Relaxed point defects in Gd3Ni (Cmcm)

Each is one defect in a periodic cell, named by the atoms that it adds and removes. Nearby atoms may have rearranged, and its site needn't be the most stable one. Unless it was free, the lattice is the bulk crystal's, which may come from another functional.

One interstitial H atom (Gd12HNi4, net moment 95.3 μB), relaxed in r2SCAN with the lattice free:
17
Lattice="-1.8268 -6.0677 -0.0167 0.0083 -12.1134 9.8632 -9.1633 18.1629 -19.7446" pbc="T T T"
Ni -9.118 14.796 -17.326
Gd -7.287 7.118 -12.332
Gd -9.108 4.313 -10.521
Gd -7.27 1.595 -9.199
Gd -9.136 -1.18 -7.393
Ni -5.444 2.732 -7.401
Gd -7.278 1.629 -5.596
Gd -7.273 -1.738 -4.257
Ni -5.453 -2.884 -2.44
Gd -1.78 1.087 -2.449
Gd -3.615 -1.741 -0.654
Gd -1.793 -4.446 0.654
Gd -3.578 -7.248 2.501
H -1.778 -6.549 3.681
Gd -3.604 -10.488 4.269
Gd -3.604 -13.835 5.584
Ni -1.767 -15.003 7.43
